Relaxed surfaces of HfTaB4 (P6/mmm)

Miller indices refer to the conventional cell with roughly a = 3.1 Å, c = 6.8 Å. A slab's termination, or an adsorbate's site, needn't be the most stable one. Unless it was free, the lattice is the bulk crystal's, which may come from another functional.

A (0001) slab (8 B, 2 Hf and 2 Ta atoms), relaxed in RPBE with the first 6 atoms held:
12
Lattice="3.1386 0 0 -1.5693 2.7181 0 0 0 26.9089" pbc="T T F"
B 1.569 0.906 6.293
B 0 1.812 6.293
Ta 0 0 7.939
B 1.569 0.906 9.584
B 0 1.812 9.584
Hf 0 0 11.331
B 1.569 0.906 13.082
B 0 1.812 13.082
Ta 0 0 14.738
B 1.569 0.906 16.416
B 0 1.812 16.416
Hf 0 0 18.084

A (0001) slab with H added as an adsorbate (32 B, 1 H, 8 Hf and 8 Ta atoms), relaxed in RPBE with the first 24 atoms held:
49
Lattice="6.2772 0 0 -3.1386 5.4362 0 0 0 26.9089" pbc="T T F"
B 1.569 0.906 6.293
B 4.708 0.906 6.293
B 0 1.812 6.293
B 3.139 1.812 6.293
B 0 3.624 6.293
B 3.139 3.624 6.293
B -1.569 4.53 6.293
B 1.569 4.53 6.293
Ta 0 0 7.939
Ta 3.139 0 7.939
Ta -1.569 2.718 7.939
Ta 1.569 2.718 7.939
B 1.569 0.906 9.584
B 4.708 0.906 9.584
B 0 1.812 9.584
B 3.139 1.812 9.584
B 0 3.624 9.584
B 3.139 3.624 9.584
B -1.569 4.53 9.584
B 1.569 4.53 9.584
Hf 0 0 11.331
Hf 3.139 0 11.331
Hf -1.569 2.718 11.331
Hf 1.569 2.718 11.331
B 1.569 0.905 13.085
B 4.708 0.906 13.083
B -0.001 1.812 13.088
B 3.139 1.812 13.088
B -0.001 3.625 13.085
B 3.139 3.625 13.085
B -1.569 4.53 13.086
B 1.569 4.531 13.088
Ta 1.569 2.718 14.748
Ta -1.569 2.719 14.756
Ta -3.137 5.436 14.756
Ta -0.001 5.436 14.756
B 1.569 0.903 16.432
B 4.708 0.906 16.418
B -0.003 1.811 16.431
B 3.141 1.811 16.431
B -0.002 3.626 16.432
B 3.141 3.626 16.432
B -1.569 4.53 16.415
B 1.569 4.533 16.431
Hf -1.569 2.72 18.104
Hf 1.569 2.718 18.082
Hf -3.137 5.435 18.104
Hf -0.001 5.435 18.104
H -1.569 4.53 19.207

A (0001) slab with H added as an adsorbate (32 B, 1 H, 8 Hf and 8 Ta atoms), relaxed in RPBE with the first 24 atoms held:
49
Lattice="6.2772 0 0 -3.1386 5.4362 0 0 0 26.9089" pbc="T T F"
B 1.569 0.906 6.293
B 4.708 0.906 6.293
B 0 1.812 6.293
B 3.139 1.812 6.293
B 0 3.624 6.293
B 3.139 3.624 6.293
B -1.569 4.53 6.293
B 1.569 4.53 6.293
Ta 0 0 7.939
Ta 3.139 0 7.939
Ta -1.569 2.718 7.939
Ta 1.569 2.718 7.939
B 1.569 0.906 9.584
B 4.708 0.906 9.584
B 0 1.812 9.584
B 3.139 1.812 9.584
B 0 3.624 9.584
B 3.139 3.624 9.584
B -1.569 4.53 9.584
B 1.569 4.53 9.584
Hf 0 0 11.331
Hf 3.139 0 11.331
Hf -1.569 2.718 11.331
Hf 1.569 2.718 11.331
B 1.569 0.906 13.084
B 4.708 0.906 13.085
B 0 1.812 13.085
B 3.139 1.812 13.084
B 0 3.624 13.084
B 3.139 3.625 13.084
B -1.57 4.53 13.084
B 1.57 4.531 13.084
Ta 3.141 0.001 14.749
Ta 1.567 2.717 14.749
Ta -1.572 2.723 14.753
Ta -3.136 5.431 14.753
B 1.57 0.905 16.426
B 4.708 0.906 16.418
B -0.001 1.812 16.418
B 3.138 1.813 16.426
B -0.001 3.625 16.426
B 3.139 3.624 16.429
B -1.569 4.53 16.429
B 1.57 4.529 16.426
Hf 3.157 0.01 18.085
Hf -1.57 2.719 18.102
Hf 1.551 2.708 18.085
Hf -3.138 5.435 18.102
H -2.354 4.077 19.365
